Relaxed structures: P-1 HfZrO4(001) [baddeleyite (001)] on I4/mmm Bi2O2Te(101)

3 cells of HfZrO4(001) on 3 of Bi2O2Te(101), with [1-10] along [1-1-1]; the film is strained by +4.5% and −4.7% in the plane and +0.6% along its normal. The learned potential PET-MAD placed the film on the substrate, for up to three pairs of terminations. DFT then relaxed up to 6 Å on each side of the interface, with the rest of the substrate held and the rest of the film rigid, and the same atoms of each slab alone.

The interface (36 Bi, 24 Hf, 132 O, 18 Te and 24 Zr atoms), relaxed in r2SCAN+rVV10:
234
Lattice="1.9898 6.6526 0 -11.939 0 0 0 0 57.6" pbc="T T F"
Bi -7.969 1.499 6.788
Bi -3.989 1.499 6.788
Bi -0.01 1.499 6.788
O -9.95 2.646 7.045
O -5.971 2.646 7.045
O -1.991 2.646 7.045
Te -7.959 5.936 7.719
Te -3.979 5.936 7.719
Te 0.001 5.936 7.719
O -7.96 2.259 8.834
O -3.98 2.259 8.834
O 0 2.259 8.834
Bi -9.951 3.418 9.066
Bi -5.971 3.418 9.066
Bi -1.991 3.418 9.066
Bi -7.96 0.477 10.385
Bi -3.98 0.477 10.385
Bi -0.001 0.477 10.385
O -9.948 1.7 10.693
O -5.968 1.7 10.693
O -1.988 1.7 10.693
Te -7.959 4.761 11.627
Te -3.98 4.761 11.627
Te 0 4.761 11.627
O -7.959 1.137 12.576
O -3.98 1.137 12.576
O 0 1.137 12.576
Bi -9.949 2.31 12.944
Bi -5.97 2.31 12.944
Bi -1.99 2.31 12.944
Bi -9.949 6.022 14.108
Bi -5.97 6.022 14.108
Bi -1.99 6.022 14.108
O -9.949 0.542 14.475
O -5.969 0.542 14.475
O -1.99 0.542 14.475
Te -7.959 3.571 15.425
Te -3.98 3.571 15.425
Te 0 3.571 15.425
O -9.949 6.6 16.374
O -5.969 6.6 16.374
O -1.99 6.6 16.374
Bi -9.949 1.12 16.742
Bi -5.97 1.12 16.742
Bi -1.99 1.12 16.742
Bi -9.949 4.832 17.905
Bi -5.97 4.832 17.905
Bi -1.99 4.832 17.905
O -7.959 6.005 18.273
O -3.98 6.005 18.273
O 0 6.005 18.273
Te -7.959 2.381 19.222
Te -3.98 2.381 19.222
Te 0 2.381 19.222
O -9.949 5.409 20.172
O -5.969 5.409 20.172
O -1.99 5.409 20.172
Bi -7.959 6.582 20.539
Bi -3.98 6.582 20.539
Bi 0 6.582 20.539
Bi -9.949 3.642 21.703
Bi -5.97 3.642 21.703
Bi -1.99 3.642 21.703
O -7.959 4.814 22.07
O -3.98 4.814 22.07
O 0 4.814 22.07
Te -4.011 1.182 22.991
Te -0.007 1.193 22.978
Te -7.967 1.196 23.062
O -2.02 4.256 23.931
O -9.95 4.268 23.959
O -5.994 4.275 24.002
Bi -8.039 5.477 24.246
Bi -3.897 5.495 24.235
Bi 0.02 5.501 24.272
Bi -1.979 2.52 25.594
Bi -5.988 2.646 25.586
Bi -9.952 2.563 25.704
O -0.051 3.715 25.801
O -3.991 3.736 25.858
O -7.982 3.797 25.901
Te -4.109 0 26.799
Te -0.078 0.051 26.796
O -10.111 3.36 27.649
O -5.973 3.447 27.613
O -1.974 3.234 27.652
Te -8.093 0.35 27.779
Bi -0.034 4.436 27.885
Bi -3.899 4.47 27.922
Bi -7.824 4.561 27.989
O -6.355 4.957 30.243
O -3.753 0.745 30.273
O 0.767 3.044 30.288
O -2.561 4.156 30.491
O -9.802 6.327 30.513
O -7.056 1.875 30.596
Zr -7.923 0.128 31.023
Zr -3.246 2.367 31.22
Zr -10.544 4.617 31.28
Hf -11.456 1.392 31.44
Hf -2.21 5.841 31.483
Hf -6.804 3.536 31.551
O -1.464 1.775 31.919
O -8.767 3.951 31.929
O -4.167 6.182 31.864
O -9.482 1.071 32.218
O -4.83 3.26 32.346
O -0.222 5.504 32.319
O -6.449 5.423 32.834
O -3.775 0.962 32.876
O 0.855 3.179 32.893
O -11.752 0.279 33.289
O -2.488 4.728 33.315
O -7.105 2.544 33.426
Hf -1.872 0.587 33.703
Hf -9.178 2.798 33.716
Hf -4.564 5.041 33.689
Zr -5.267 1.853 34.123
Zr -0.654 4.067 34.097
Zr -7.925 6.269 34.069
O -6.161 0.106 34.557
O -1.524 2.322 34.562
O -8.838 4.549 34.552
O -9.025 1.249 35.063
O -4.377 3.504 35.089
O 0.263 5.703 35.075
O -3.507 0.972 35.408
O -10.795 3.183 35.409
O -6.162 5.402 35.391
O -6.324 2.122 36.024
O -1.681 4.339 36.024
O -8.977 6.557 36.024
Zr -7.312 0.405 36.384
Zr -2.669 2.623 36.384
Zr -9.965 4.84 36.384
Hf -10.672 1.687 36.829
Hf -6.029 3.904 36.829
Hf -1.386 6.122 36.829
O -0.805 1.89 37.096
O -8.101 4.108 37.096
O -3.458 6.325 37.096
O -8.716 1.377 37.749
O -4.073 3.594 37.749
O 0.57 5.812 37.749
O -3.091 1.263 38.041
O -10.387 3.48 38.041
O -5.744 5.698 38.041
O -11.002 0.75 38.692
O -6.36 2.967 38.692
O -1.717 5.185 38.692
Hf -1.135 0.952 38.959
Hf -8.431 3.17 38.959
Hf -3.788 5.387 38.959
Zr -9.14 0.015 39.405
Zr -4.497 2.233 39.405
Zr 0.146 4.45 39.405
O -5.487 0.518 39.762
O -0.844 2.736 39.762
O -8.14 4.953 39.762
O -8.26 1.666 40.413
O -3.617 3.884 40.413
O 1.026 6.101 40.413
O -2.757 1.334 40.634
O -10.053 3.551 40.634
O -5.41 5.769 40.634
O -10.179 0.268 41.281
O -5.536 2.486 41.281
O -0.893 4.703 41.281
Zr -6.524 0.769 41.641
Zr -1.881 2.987 41.641
Zr -9.177 5.204 41.641
Hf -9.884 2.051 42.086
Hf -5.241 4.268 42.086
Hf -0.598 6.486 42.086
O -4.66 0.037 42.353
O -0.017 2.254 42.353
O -7.313 4.472 42.353
O -7.928 1.741 43.006
O -3.285 3.958 43.006
O 1.358 6.176 43.006
O -2.303 1.627 43.298
O -9.599 3.844 43.298
O -4.956 6.062 43.298
O -10.214 1.114 43.949
O -5.572 3.331 43.949
O -0.928 5.549 43.949
Hf -0.347 1.316 44.216
Hf -7.643 3.534 44.216
Hf -3 5.751 44.216
Zr -8.352 0.379 44.663
Zr -3.709 2.597 44.663
Zr 0.934 4.814 44.663
O -4.699 0.882 45.019
O -0.056 3.1 45.019
O -7.352 5.317 45.019
O -7.525 2.035 45.639
O -2.882 4.253 45.639
O 1.761 6.47 45.639
O -1.998 1.743 45.975
O -9.294 3.961 45.975
O -4.651 6.178 45.975
O -9.511 0.683 46.472
O -4.868 2.901 46.472
O -0.225 5.119 46.472
Zr -5.73 1.156 46.962
Zr -1.087 3.373 46.962
Zr -8.383 5.591 46.962
Hf -1.841 0.195 47.341
Hf -9.137 2.412 47.341
Hf -4.494 4.63 47.341
O -3.901 0.515 47.744
O 0.742 2.733 47.744
O -6.554 4.95 47.744
O -7.243 2.022 48.168
O -2.6 4.24 48.168
O -9.896 6.457 48.168
O -1.515 1.933 48.761
O -8.811 4.15 48.761
O -4.168 6.368 48.761
O -9.557 1.209 49.109
O -4.914 3.427 49.109
O -0.271 5.644 49.109
Hf 0.451 1.608 49.6
Hf -6.845 3.826 49.6
Hf -2.202 6.043 49.6
Zr -7.774 0.609 49.824
Zr -3.131 2.826 49.824
Zr -10.427 5.044 49.824
O -3.812 1.076 50.56
O 0.831 3.294 50.56
O -6.465 5.511 50.56
O -11.895 0.013 50.794
O -7.252 2.231 50.794
O -2.609 4.448 50.794

The strained slab of P-1 HfZrO4(001) [baddeleyite (001)] alone (24 Hf, 96 O and 24 Zr atoms), relaxed in r2SCAN+rVV10:
144
Lattice="1.9898 6.6526 0 -11.939 0 0 0 0 33.6" pbc="T T F"
O -3.831 0.825 6.538
O 0.812 3.042 6.538
O -6.484 5.26 6.538
O -7.263 1.985 6.779
O -2.62 4.202 6.779
O -9.917 6.42 6.779
Zr -7.961 0.234 7.499
Zr -3.318 2.451 7.499
Zr 1.324 4.668 7.499
Hf 0.399 1.454 7.727
Hf -6.897 3.672 7.727
Hf -2.254 5.89 7.727
O -1.532 1.853 8.21
O -8.828 4.07 8.21
O -4.186 6.288 8.21
O -9.578 1.13 8.567
O -4.935 3.348 8.567
O -0.292 5.565 8.567
O -3.845 1.043 9.154
O 0.798 3.261 9.154
O -6.498 5.478 9.154
O -11.831 0.332 9.584
O -7.188 2.55 9.584
O -2.545 4.768 9.584
Hf -1.949 0.645 9.983
Hf -9.245 2.863 9.982
Hf -4.602 5.08 9.982
Zr -5.359 1.9 10.365
Zr -0.716 4.117 10.365
Zr -8.012 6.335 10.365
O -6.22 0.155 10.848
O -1.577 2.373 10.848
O -8.873 4.59 10.848
O -9.084 1.313 11.344
O -4.441 3.531 11.344
O 0.202 5.748 11.344
O -3.559 1.017 11.681
O -10.855 3.235 11.681
O -6.213 5.453 11.681
O -6.39 2.175 12.301
O -1.747 4.392 12.301
O -9.043 6.61 12.301
Zr -7.378 0.458 12.661
Zr -2.735 2.676 12.661
Zr -10.031 4.893 12.661
Hf -10.738 1.74 13.106
Hf -6.095 3.957 13.106
Hf -1.452 6.175 13.106
O -0.871 1.943 13.373
O -8.167 4.161 13.373
O -3.524 6.378 13.373
O -8.782 1.43 14.026
O -4.139 3.647 14.026
O 0.504 5.865 14.026
O -3.157 1.316 14.318
O -10.454 3.533 14.318
O -5.811 5.751 14.318
O -11.069 0.803 14.969
O -6.426 3.02 14.969
O -1.783 5.238 14.969
Hf -1.201 1.005 15.236
Hf -8.497 3.223 15.236
Hf -3.854 5.44 15.236
Zr -9.206 0.068 15.682
Zr -4.563 2.286 15.682
Zr 0.08 4.503 15.682
O -5.553 0.571 16.039
O -0.91 2.789 16.039
O -8.206 5.006 16.039
O -8.326 1.719 16.69
O -3.683 3.937 16.69
O 0.96 6.154 16.69
O -2.823 1.387 16.911
O -10.119 3.604 16.911
O -5.476 5.822 16.911
O -10.245 0.321 17.558
O -5.602 2.539 17.558
O -0.959 4.756 17.558
Zr -6.59 0.822 17.918
Zr -1.947 3.04 17.918
Zr -9.243 5.257 17.918
Hf -9.95 2.104 18.363
Hf -5.307 4.321 18.363
Hf -0.664 6.539 18.363
O -4.726 0.09 18.63
O -0.083 2.307 18.63
O -7.379 4.525 18.63
O -7.994 1.794 19.283
O -3.351 4.011 19.283
O 1.292 6.229 19.283
O -2.369 1.68 19.575
O -9.665 3.897 19.575
O -5.022 6.115 19.575
O -10.28 1.167 20.226
O -5.638 3.385 20.226
O -0.995 5.602 20.226
Hf -0.413 1.369 20.493
Hf -7.709 3.587 20.493
Hf -3.066 5.804 20.493
Zr -8.418 0.432 20.939
Zr -3.775 2.65 20.939
Zr 0.868 4.867 20.939
O -4.765 0.935 21.296
O -0.122 3.153 21.296
O -7.418 5.37 21.296
O -7.591 2.088 21.916
O -2.948 4.306 21.916
O 1.695 6.523 21.916
O -2.064 1.796 22.252
O -9.36 4.014 22.252
O -4.717 6.231 22.252
O -9.577 0.737 22.749
O -4.934 2.954 22.749
O -0.291 5.172 22.749
Zr -5.796 1.209 23.239
Zr -1.153 3.426 23.239
Zr -8.449 5.644 23.239
Hf -1.907 0.248 23.618
Hf -9.203 2.465 23.618
Hf -4.56 4.683 23.618
O -3.967 0.568 24.021
O 0.676 2.786 24.021
O -6.62 5.003 24.021
O -7.309 2.075 24.445
O -2.666 4.293 24.445
O -9.962 6.51 24.445
O -1.581 1.986 25.038
O -8.877 4.203 25.038
O -4.234 6.421 25.038
O -9.623 1.262 25.386
O -4.98 3.48 25.386
O -0.337 5.697 25.386
Hf 0.385 1.661 25.877
Hf -6.911 3.879 25.877
Hf -2.268 6.096 25.877
Zr -7.84 0.662 26.101
Zr -3.197 2.879 26.101
Zr 1.446 5.097 26.101
O -3.878 1.129 26.837
O 0.765 3.347 26.837
O -6.531 5.565 26.837
O -0.022 0.066 27.071
O -7.318 2.284 27.071
O -2.675 4.501 27.071

The interface (36 Bi, 24 Hf, 132 O, 18 Te and 24 Zr atoms), relaxed in r2SCAN+rVV10:
234
Lattice="1.9898 6.6526 0 -11.939 0 0 0 0 57.6" pbc="T T F"
Bi -7.969 1.499 6.915
Bi -3.989 1.499 6.915
Bi -0.01 1.499 6.915
O -9.95 2.646 7.172
O -5.971 2.646 7.172
O -1.991 2.646 7.172
Te -7.959 5.936 7.846
Te -3.979 5.936 7.846
Te 0.001 5.936 7.846
O -7.96 2.259 8.961
O -3.98 2.259 8.961
O 0 2.259 8.961
Bi -9.951 3.418 9.193
Bi -5.971 3.418 9.193
Bi -1.991 3.418 9.193
Bi -7.96 0.477 10.512
Bi -3.98 0.477 10.512
Bi -0.001 0.477 10.512
O -9.948 1.7 10.82
O -5.968 1.7 10.82
O -1.988 1.7 10.82
Te -7.959 4.761 11.754
Te -3.98 4.761 11.754
Te 0 4.761 11.754
O -7.959 1.137 12.704
O -3.98 1.137 12.704
O 0 1.137 12.704
Bi -9.949 2.31 13.071
Bi -5.97 2.31 13.071
Bi -1.99 2.31 13.071
Bi -9.949 6.022 14.235
Bi -5.97 6.022 14.235
Bi -1.99 6.022 14.235
O -9.949 0.542 14.602
O -5.969 0.542 14.602
O -1.99 0.542 14.602
Te -7.959 3.571 15.552
Te -3.98 3.571 15.552
Te 0 3.571 15.552
O -9.949 6.6 16.501
O -5.969 6.6 16.501
O -1.99 6.6 16.501
Bi -9.949 1.12 16.869
Bi -5.97 1.12 16.869
Bi -1.99 1.12 16.869
Bi -9.949 4.832 18.032
Bi -5.97 4.832 18.032
Bi -1.99 4.832 18.032
O -7.959 6.005 18.4
O -3.98 6.005 18.4
O 0 6.005 18.4
Te -7.959 2.381 19.349
Te -3.98 2.381 19.349
Te 0 2.381 19.349
O -9.949 5.409 20.299
O -5.969 5.409 20.299
O -1.99 5.409 20.299
Bi -7.959 6.582 20.666
Bi -3.98 6.582 20.666
Bi 0 6.582 20.666
Bi -9.949 3.642 21.83
Bi -5.97 3.642 21.83
Bi -1.99 3.642 21.83
O -7.959 4.814 22.197
O -3.98 4.814 22.197
O 0 4.814 22.197
Te -7.961 1.216 23.171
Te -3.95 1.177 23.193
Te 0.025 1.224 23.178
O -1.991 4.117 24.068
O -9.924 4.155 24.066
O -5.96 4.197 24.141
Bi -0.034 5.3 24.518
Bi -7.967 5.322 24.556
Bi -4.026 5.322 24.595
Bi -9.943 2.314 25.386
Bi -2.051 2.319 25.426
Bi -6.082 2.485 25.846
O -0.022 3.48 25.831
O -3.874 3.548 26.101
O -8.011 3.633 26.055
Te -7.766 0.062 26.901
Te -1.86 6.436 27.026
Te -9.89 6.613 26.964
O -5.997 3.189 27.876
Bi -0.1 4.319 28.034
Bi -4.078 4.197 28.33
Bi -7.7 4.711 28.337
O -1.939 3.186 28.662
O -9.373 3.967 29.524
O -9.15 0.65 30.098
O -6.083 4.811 30.11
O -0.191 5.312 30.085
O -4.084 2.814 30.2
O -3.492 6.409 30.324
Hf -2.017 2.596 30.634
O 0.109 2.614 30.617
Hf -10.505 4.443 31.022
Hf -5.427 6.641 30.966
Zr -1.721 6.105 31.18
Zr -10.519 1.21 31.371
Zr -5.614 3.391 31.469
O -2.395 0.951 31.721
O -6.915 1.862 31.662
O -9.622 6.169 31.673
O -2.216 4.176 31.773
O -9.757 3.002 32.384
O -5.02 5.277 32.483
O -8.86 0.465 32.686
O 0.329 4.946 32.802
O -4.204 2.808 32.881
O 0.174 1.635 33.241
O -7.069 3.899 33.157
O -2.401 6.272 33.158
Zr -8.039 2.193 33.587
Zr -3.278 4.447 33.68
Zr 1.327 6.526 33.65
Hf 0.552 3.377 34.112
Hf -6.7 5.604 34.104
Hf -4.156 1.288 34.206
O -6.174 1.498 34.418
O -1.495 3.705 34.428
O -8.793 5.863 34.379
O -2.151 0.901 34.938
O -9.428 3.114 35.014
O -4.76 5.342 35.045
O -8.442 0.793 35.318
O -3.767 3.049 35.396
O 0.86 5.231 35.37
O -4.425 0.268 35.986
O 0.218 2.486 35.986
O -7.078 4.703 35.986
Hf -6.497 0.471 36.253
Hf -1.854 2.688 36.253
Hf -9.15 4.906 36.253
Zr -9.859 1.751 36.7
Zr -5.216 3.969 36.7
Zr -0.573 6.186 36.7
O -10.849 0.037 37.057
O -6.206 2.254 37.057
O -1.563 4.472 37.057
O -1.682 1.185 37.708
O -8.978 3.402 37.708
O -4.335 5.62 37.708
O -8.119 0.852 37.929
O -3.476 3.07 37.929
O 1.167 5.287 37.929
O -10.897 2.004 38.576
O -6.254 4.222 38.576
O -1.611 6.439 38.576
Zr 0.054 0.288 38.935
Zr -7.242 2.505 38.935
Zr -2.599 4.723 38.935
Hf -3.306 1.569 39.381
Hf -10.602 3.787 39.381
Hf -5.959 6.004 39.381
O -5.379 1.773 39.648
O -0.736 3.99 39.648
O -8.032 6.208 39.648
O -1.351 1.259 40.301
O -8.647 3.477 40.301
O -4.004 5.694 40.301
O -7.665 1.145 40.593
O -3.022 3.363 40.593
O 1.621 5.58 40.593
O -3.637 0.632 41.244
O -10.933 2.85 41.244
O -6.29 5.067 41.244
Hf -5.708 0.835 41.511
Hf -1.065 3.052 41.511
Hf -8.362 5.27 41.511
Zr -9.071 2.115 41.957
Zr -4.428 4.333 41.957
Zr 0.215 6.55 41.957
O -10.061 0.401 42.314
O -5.418 2.618 42.314
O -0.775 4.836 42.314
O -0.894 1.549 42.965
O -8.19 3.766 42.965
O -3.547 5.984 42.965
O -7.33 1.216 43.186
O -2.688 3.434 43.186
O -9.984 5.651 43.186
O -2.813 0.151 43.833
O -10.109 2.368 43.833
O -5.466 4.586 43.833
Zr -11.097 0.652 44.193
Zr -6.454 2.869 44.193
Zr -1.811 5.087 44.193
Hf -2.518 1.933 44.638
Hf -9.814 4.151 44.638
Hf -5.171 6.369 44.638
O -4.591 2.137 44.905
O 0.052 4.354 44.905
O -7.244 6.572 44.905
O -0.593 1.592 45.515
O -7.889 3.81 45.515
O -3.246 6.027 45.515
O -6.875 1.496 45.927
O -2.232 3.713 45.927
O -9.528 5.931 45.927
O -2.882 0.911 46.444
O -10.178 3.129 46.444
O -5.535 5.346 46.444
Hf -4.906 1.202 46.794
Hf -0.263 3.42 46.794
Hf -7.559 5.637 46.794
Zr -1.056 0.249 47.205
Zr -8.352 2.466 47.205
Zr -3.709 4.684 47.205
O -9.239 0.704 47.72
O -4.596 2.922 47.72
O 0.047 5.139 47.72
O -0.23 1.86 48.113
O -7.526 4.077 48.113
O -2.883 6.295 48.113
O -6.583 1.613 48.716
O -1.94 3.831 48.716
O -9.236 6.048 48.716
O -2.347 0.616 49.009
O -9.643 2.834 49.009
O -5 5.051 49.009
Zr -10.381 1.082 49.632
Zr -5.738 3.3 49.632
Zr -1.095 5.517 49.632
Hf -6.588 0.028 49.928
Hf -1.945 2.246 49.928
Hf -9.241 4.463 49.928
O -8.598 0.438 50.451
O -3.955 2.655 50.451
O 0.688 4.873 50.451
O -0.141 1.68 50.691
O -7.437 3.897 50.691
O -2.794 6.115 50.691

The strained slab of P-1 HfZrO4(001) [baddeleyite (001)] alone (24 Hf, 96 O and 24 Zr atoms), relaxed in r2SCAN+rVV10:
144
Lattice="1.9898 6.6526 0 -11.939 0 0 0 0 34.56" pbc="T T F"
O -9.132 0.806 6.988
O -0.319 5.411 7.036
O -3.238 1.562 7.067
O -6.089 4.725 7.124
O -3.634 6.543 7.163
O 0.028 2.601 7.542
Hf -5.494 6.564 7.805
Zr -1.826 6.387 7.929
Hf 1.1 4.511 7.975
Hf -1.943 2.395 8.179
Zr -10.519 1.185 8.271
Zr -5.842 3.471 8.539
O -9.742 6.155 8.46
O -6.997 1.819 8.643
O -2.414 4.267 8.554
O -9.815 3.017 9.196
O -2.375 0.865 9.434
O -5.13 5.306 9.475
O -8.982 0.457 9.603
O -4.189 2.783 9.623
O 0.267 4.881 9.698
O -7.194 3.929 10.043
O -2.579 6.319 9.983
O 0.144 1.618 10.124
Zr -8.034 2.125 10.482
Zr -3.307 4.498 10.501
Zr 1.227 6.537 10.57
Hf -4.066 1.271 11.045
Hf 0.576 3.333 11.027
Hf -6.733 5.626 11.029
O -1.51 3.645 11.245
O -6.159 1.546 11.311
O -8.829 5.872 11.282
O -9.428 3.098 11.902
O -2.121 0.883 11.961
O -4.775 5.348 11.96
O -8.448 0.784 12.209
O -3.775 3.045 12.239
O 0.829 5.194 12.241
O -4.426 0.273 12.876
O 0.217 2.49 12.876
O -7.079 4.708 12.876
Hf -6.498 0.475 13.143
Hf -1.855 2.693 13.143
Hf -9.151 4.91 13.143
Zr -9.86 1.756 13.589
Zr -5.217 3.974 13.589
Zr -0.574 6.191 13.589
O -10.85 0.041 13.946
O -6.207 2.259 13.946
O -1.564 4.476 13.946
O -1.683 1.189 14.597
O -8.979 3.407 14.597
O -4.337 5.625 14.597
O -8.12 0.857 14.818
O -3.477 3.075 14.818
O 1.166 5.292 14.818
O -10.899 2.009 15.465
O -6.256 4.226 15.465
O -1.613 6.444 15.465
Zr 0.053 0.292 15.825
Zr -7.244 2.51 15.825
Zr -2.601 4.727 15.825
Hf -3.307 1.574 16.27
Hf -10.604 3.791 16.27
Hf -5.961 6.009 16.27
O -5.38 1.777 16.537
O -0.737 3.995 16.537
O -8.033 6.212 16.537
O -1.352 1.264 17.19
O -8.648 3.482 17.19
O -4.005 5.699 17.19
O -7.666 1.15 17.482
O -3.023 3.368 17.482
O 1.62 5.585 17.482
O -3.638 0.637 18.133
O -10.934 2.854 18.133
O -6.291 5.072 18.133
Hf -5.71 0.839 18.4
Hf -1.067 3.057 18.4
Hf -8.363 5.274 18.4
Zr -9.072 2.12 18.847
Zr -4.429 4.338 18.847
Zr 0.214 6.555 18.847
O -10.062 0.405 19.203
O -5.419 2.623 19.203
O -0.776 4.84 19.203
O -0.895 1.554 19.854
O -8.191 3.771 19.854
O -3.548 5.989 19.854
O -7.332 1.221 20.075
O -2.689 3.439 20.075
O -9.985 5.656 20.075
O -2.814 0.155 20.722
O -10.11 2.373 20.722
O -5.468 4.59 20.722
Zr -11.098 0.657 21.082
Zr -6.455 2.874 21.082
Zr -1.812 5.092 21.082
Hf -2.519 1.938 21.527
Hf -9.815 4.156 21.527
Hf -5.173 6.373 21.527
O -4.592 2.141 21.794
O 0.051 4.359 21.794
O -7.245 6.576 21.794
O -0.595 1.597 22.405
O -7.891 3.814 22.405
O -3.248 6.032 22.405
O -6.876 1.5 22.816
O -2.233 3.718 22.816
O -9.529 5.936 22.816
O -2.883 0.916 23.334
O -10.179 3.133 23.334
O -5.536 5.351 23.334
Hf -4.907 1.207 23.684
Hf -0.264 3.424 23.684
Hf -7.56 5.642 23.684
Zr -1.058 0.253 24.095
Zr -8.354 2.471 24.095
Zr -3.711 4.688 24.095
O -9.24 0.709 24.609
O -4.597 2.926 24.609
O 0.046 5.144 24.609
O -0.231 1.864 25.002
O -7.527 4.082 25.002
O -2.884 6.299 25.002
O -6.584 1.618 25.605
O -1.941 3.835 25.605
O -9.238 6.053 25.605
O -2.348 0.621 25.898
O -9.644 2.838 25.898
O -5.001 5.056 25.898
Zr -10.382 1.087 26.521
Zr -5.739 3.304 26.521
Zr -1.096 5.522 26.521
Hf -6.589 0.033 26.817
Hf -1.946 2.251 26.817
Hf -9.242 4.468 26.817
O -8.599 0.442 27.34
O -3.956 2.66 27.34
O 0.687 4.877 27.34
O -0.142 1.684 27.581
O -7.438 3.902 27.581
O -2.795 6.12 27.581
